Relaxed point defects in CdZr3Se3S4 (R-3)

Each is one defect in a periodic cell, named by the atoms that it adds and removes. Nearby atoms may have rearranged, and its site needn't be the most stable one. Unless it was free, the lattice is the bulk crystal's, which may come from another functional.

One interstitial Ag atom (AgCd6S24Se18Zr18), relaxed in r2SCAN+rVV10 with the lattice free:
67
Lattice="9.9557 0.0184 0.5377 4.9606 -8.6151 0.3593 -1.0656 0.2057 -19.3606" pbc="T T T"
Zr 1.711 -2.241 -19.102
Zr 4.648 -4.711 -18.938
Zr 5.32 -0.925 -18.928
S 2.423 -4.327 -17.742
S 3.039 -0.547 -17.746
S 5.992 -2.959 -17.558
S 8.801 -5.48 -17.512
Se 5.471 -6.539 -17.265
Se 9.513 -2.087 -17.078
Se 11.321 -7.79 -16.913
Cd 13.697 -8.326 -16.024
Cd 8.722 -5.529 -15.046
Se 7.08 -7.329 -14.098
S 1.541 -2.215 -14.123
S 4.431 -4.578 -13.983
Se 7.937 -3.253 -13.961
S 5.094 -0.907 -13.956
Se 10.988 -5.884 -13.766
S 13.599 -8.336 -13.426
Zr 2.936 -0.538 -12.663
Zr 5.016 -6.613 -12.58
Zr 2.217 -4.141 -12.637
Zr 5.692 -2.956 -12.474
Zr 9.349 -1.76 -12.243
Zr 11.376 -7.956 -12.048
Cd 8.714 -5.321 -11.846
S 0.706 -0.022 -11.41
S 3.558 -2.535 -11.166
S 7.131 -1.358 -11.009
Se 6.238 -4.993 -10.831
S 12.742 -6.256 -10.696
Se 9.208 -7.618 -10.577
Se 10.139 -3.558 -10.474
Ag 4.664 -6.887 -9.366
Se 4.628 -0.716 -7.955
Se 3.803 -4.642 -7.918
Se 7.758 -3.379 -7.834
S 1.159 -2.089 -7.846
S 6.708 -6.99 -7.495
S 10.355 -5.779 -7.361
S 13.165 -8.283 -7.139
Cd 5.43 -2.906 -6.65
Zr 2.473 -0.416 -6.445
Zr 4.478 -6.566 -6.178
Zr 8.17 -5.359 -6.101
Zr 8.882 -1.73 -6.101
Zr 10.902 -7.785 -5.892
Zr 11.625 -4.152 -5.832
S 0.232 -0.02 -5.104
Se 2.826 -2.426 -4.693
S 8.775 -7.412 -4.591
S 9.403 -3.726 -4.581
Se 5.978 -5.083 -4.537
Se 6.772 -1.091 -4.543
S 12.29 -6.127 -4.363
Cd 5.107 -2.824 -3.478
Cd 0.124 -0.003 -2.512
Se 2.496 -0.526 -1.601
Se 4.318 -6.237 -1.45
Se 8.35 -1.788 -1.274
S 7.841 -5.36 -0.971
S 5.03 -2.838 -1.016
S 10.795 -7.771 -0.784
S 11.41 -3.993 -0.786
Zr 8.515 -7.393 0.397
Zr 9.188 -3.608 0.409
Zr 12.123 -6.074 0.577
